Relaxed structures: Fm-3m Pt(110) on Pnma PbBr2(001)

10 cells of Pt(110) on 3 of PbBr2(001), with [001] along [100]; the film is strained by +2.0% and +1.8% in the plane and −1.9% along its normal. The learned potential PET-MAD placed the film on the substrate, for up to three pairs of terminations. DFT then relaxed up to 6 Å on each side of the interface, with the rest of the substrate held and the rest of the film rigid, and the same atoms of each slab alone.

The interface (Br48Pb24Pt90), relaxed in r2SCAN+rVV10:
162
Lattice="0 8.0107 0 -14.1952 0 0 0 0 43.2" pbc="T T F"
Br -10.642 7.851 6.528
Br -5.91 7.851 6.528
Br -1.178 7.851 6.528
Br -13.014 2.741 7.173
Br -8.283 2.741 7.173
Br -3.551 2.741 7.173
Pb -13.008 6.066 7.465
Pb -8.276 6.066 7.465
Pb -3.544 6.066 7.465
Pb -10.652 1.814 8.777
Pb -5.92 1.814 8.777
Pb -1.188 1.814 8.777
Br -10.64 4.969 8.947
Br -5.909 4.969 8.947
Br -1.177 4.969 8.947
Br -13.012 7.788 9.73
Br -8.281 7.788 9.73
Br -3.549 7.788 9.73
Br -13.012 3.863 11.419
Br -8.28 3.863 11.419
Br -3.549 3.863 11.419
Pb -10.646 5.88 12.102
Pb -5.915 5.88 12.102
Pb -1.183 5.88 12.102
Br -10.646 1.139 12.223
Br -5.915 1.139 12.223
Br -1.183 1.139 12.223
Br -13.012 6.871 13.723
Br -8.28 6.871 13.723
Br -3.549 6.871 13.723
Pb -13.012 2.13 13.844
Pb -8.28 2.13 13.844
Pb -3.549 2.13 13.844
Br -10.646 4.148 14.527
Br -5.915 4.148 14.527
Br -1.183 4.148 14.527
Br -10.646 0.142 16.206
Br -5.915 0.142 16.206
Br -1.183 0.142 16.206
Pb -13.012 6.136 16.889
Pb -8.28 6.136 16.889
Pb -3.549 6.136 16.889
Br -13.012 2.866 17.011
Br -8.28 2.866 17.011
Br -3.549 2.866 17.011
Br -10.646 5.145 18.51
Br -5.915 5.145 18.51
Br -1.183 5.145 18.51
Pb -10.646 1.875 18.631
Pb -5.915 1.875 18.631
Pb -1.183 1.875 18.631
Br -13.012 7.875 19.235
Br -8.293 7.866 19.254
Br -3.53 7.867 19.256
Br -13.021 3.617 20.923
Br -8.239 3.603 20.889
Br -3.598 3.639 20.896
Pb -10.638 5.462 21.536
Pb -1.203 5.491 21.526
Pb -5.92 5.619 21.551
Br -5.905 0.57 21.903
Br -10.695 0.377 21.976
Br -1.118 0.404 21.976
Br -10.492 3.322 23.661
Br -1.309 3.366 23.667
Br -13.009 5.919 23.738
Br -8.09 6.066 23.714
Br -3.794 6.063 23.726
Br -5.944 3.381 23.929
Pb -8.268 1.119 23.975
Pb -13.009 1.251 23.964
Pb -3.454 1.113 24.109
Pt -13.062 7.154 25.914
Pt -7.372 3.139 26.047
Pt -4.551 3.136 26.05
Pt -7.427 7.103 25.962
Pt -4.512 7.085 25.968
Pt -10.233 7.189 26.034
Pt -1.705 7.207 26.017
Pt -13.063 3.204 26.072
Pt -10.267 3.218 26.086
Pt -1.662 3.216 26.081
Pt -11.663 1.149 27.204
Pt -5.969 1.078 27.191
Pt -0.27 1.147 27.204
Pt -8.825 1.161 27.222
Pt -3.11 1.159 27.245
Pt -11.654 5.209 27.267
Pt -8.827 5.165 27.265
Pt -5.974 5.16 27.279
Pt -3.106 5.165 27.268
Pt -0.281 5.216 27.262
Pt -13.068 7.182 28.63
Pt -7.395 7.165 28.632
Pt -4.553 7.162 28.633
Pt -13.068 3.144 28.702
Pt -7.405 3.135 28.661
Pt -4.54 3.136 28.664
Pt -10.232 3.156 28.665
Pt -1.71 3.163 28.665
Pt -10.229 7.188 28.691
Pt -1.714 7.187 28.687
Pt -5.972 1.148 29.986
Pt -11.65 1.155 29.997
Pt -8.8 1.151 29.999
Pt -3.143 1.15 30.005
Pt -0.296 1.156 29.995
Pt -5.973 5.149 30.012
Pt -11.652 5.163 30.013
Pt -8.805 5.166 30.015
Pt -3.14 5.167 30.016
Pt -0.293 5.163 30.011
Pt -13.07 3.155 31.375
Pt -10.231 3.155 31.375
Pt -7.392 3.155 31.375
Pt -4.553 3.155 31.375
Pt -1.714 3.155 31.375
Pt -13.07 7.161 31.375
Pt -10.231 7.161 31.375
Pt -7.392 7.161 31.375
Pt -4.553 7.161 31.375
Pt -1.714 7.161 31.375
Pt -11.648 1.154 32.708
Pt -8.809 1.154 32.708
Pt -5.97 1.154 32.708
Pt -3.131 1.154 32.708
Pt -0.292 1.154 32.708
Pt -11.648 5.16 32.708
Pt -8.809 5.16 32.708
Pt -5.97 5.16 32.708
Pt -3.131 5.16 32.708
Pt -0.292 5.16 32.708
Pt -13.066 3.159 34.047
Pt -10.227 3.159 34.047
Pt -7.388 3.159 34.047
Pt -4.549 3.159 34.047
Pt -1.71 3.159 34.047
Pt -13.066 7.164 34.047
Pt -10.227 7.164 34.047
Pt -7.388 7.164 34.047
Pt -4.549 7.164 34.047
Pt -1.71 7.164 34.047
Pt -11.64 1.156 35.556
Pt -8.801 1.156 35.556
Pt -5.962 1.156 35.556
Pt -3.123 1.156 35.556
Pt -0.284 1.156 35.556
Pt -11.64 5.161 35.556
Pt -8.801 5.161 35.556
Pt -5.962 5.161 35.556
Pt -3.123 5.161 35.556
Pt -0.284 5.161 35.556
Pt -13.056 3.158 36.664
Pt -10.217 3.158 36.664
Pt -7.378 3.158 36.664
Pt -4.539 3.158 36.664
Pt -1.7 3.158 36.664
Pt -13.056 7.163 36.664
Pt -10.217 7.163 36.664
Pt -7.378 7.163 36.664
Pt -4.539 7.163 36.664
Pt -1.7 7.163 36.664

The strained slab of Fm-3m Pt(110) alone (Pt90), relaxed in r2SCAN+rVV10:
90
Lattice="0 8.0107 0 -14.1952 0 0 0 0 24" pbc="T T F"
Pt -12.982 3.176 6.722
Pt -10.144 3.167 6.721
Pt -7.305 3.159 6.721
Pt -4.466 3.163 6.721
Pt -1.627 3.172 6.722
Pt -12.984 7.164 6.721
Pt -10.144 7.173 6.721
Pt -7.304 7.181 6.721
Pt -4.466 7.177 6.722
Pt -1.626 7.168 6.722
Pt -11.585 1.164 7.811
Pt -8.745 1.164 7.829
Pt -5.897 1.164 7.831
Pt -3.054 1.164 7.819
Pt -0.221 1.164 7.808
Pt -11.572 5.169 7.826
Pt -8.734 5.169 7.811
Pt -5.904 5.169 7.808
Pt -3.069 5.169 7.82
Pt -0.224 5.169 7.832
Pt -13.036 3.163 9.339
Pt -10.197 3.162 9.338
Pt -7.358 3.163 9.338
Pt -4.519 3.165 9.339
Pt -1.68 3.166 9.339
Pt -13.036 7.17 9.338
Pt -10.196 7.171 9.339
Pt -7.358 7.169 9.338
Pt -4.519 7.168 9.339
Pt -1.68 7.167 9.339
Pt -11.642 1.161 10.632
Pt -8.801 1.16 10.635
Pt -5.958 1.16 10.635
Pt -3.119 1.16 10.632
Pt -0.283 1.16 10.63
Pt -11.635 5.166 10.633
Pt -8.799 5.166 10.631
Pt -5.963 5.165 10.631
Pt -3.125 5.165 10.634
Pt -0.281 5.166 10.636
Pt -13.07 3.163 12.015
Pt -10.231 3.163 12.015
Pt -7.392 3.163 12.015
Pt -4.553 3.163 12.015
Pt -1.714 3.163 12.015
Pt -13.07 7.168 12.015
Pt -10.231 7.168 12.015
Pt -7.392 7.168 12.015
Pt -4.553 7.168 12.015
Pt -1.714 7.168 12.015
Pt -11.648 1.161 13.348
Pt -8.809 1.161 13.348
Pt -5.97 1.161 13.348
Pt -3.131 1.161 13.348
Pt -0.292 1.161 13.348
Pt -11.648 5.167 13.348
Pt -8.809 5.167 13.348
Pt -5.97 5.167 13.348
Pt -3.131 5.167 13.348
Pt -0.292 5.167 13.348
Pt -13.066 3.166 14.687
Pt -10.227 3.166 14.687
Pt -7.388 3.166 14.687
Pt -4.549 3.166 14.687
Pt -1.71 3.166 14.687
Pt -13.066 7.171 14.687
Pt -10.227 7.171 14.687
Pt -7.388 7.171 14.687
Pt -4.549 7.171 14.687
Pt -1.71 7.171 14.687
Pt -11.64 1.163 16.195
Pt -8.802 1.163 16.195
Pt -5.962 1.163 16.195
Pt -3.123 1.163 16.195
Pt -0.284 1.163 16.195
Pt -11.64 5.168 16.195
Pt -8.802 5.168 16.195
Pt -5.962 5.168 16.195
Pt -3.123 5.168 16.195
Pt -0.284 5.168 16.195
Pt -13.056 3.165 17.304
Pt -10.217 3.165 17.304
Pt -7.378 3.165 17.304
Pt -4.539 3.165 17.304
Pt -1.7 3.165 17.304
Pt -13.056 7.171 17.304
Pt -10.217 7.171 17.304
Pt -7.378 7.171 17.304
Pt -4.539 7.171 17.304
Pt -1.7 7.171 17.304
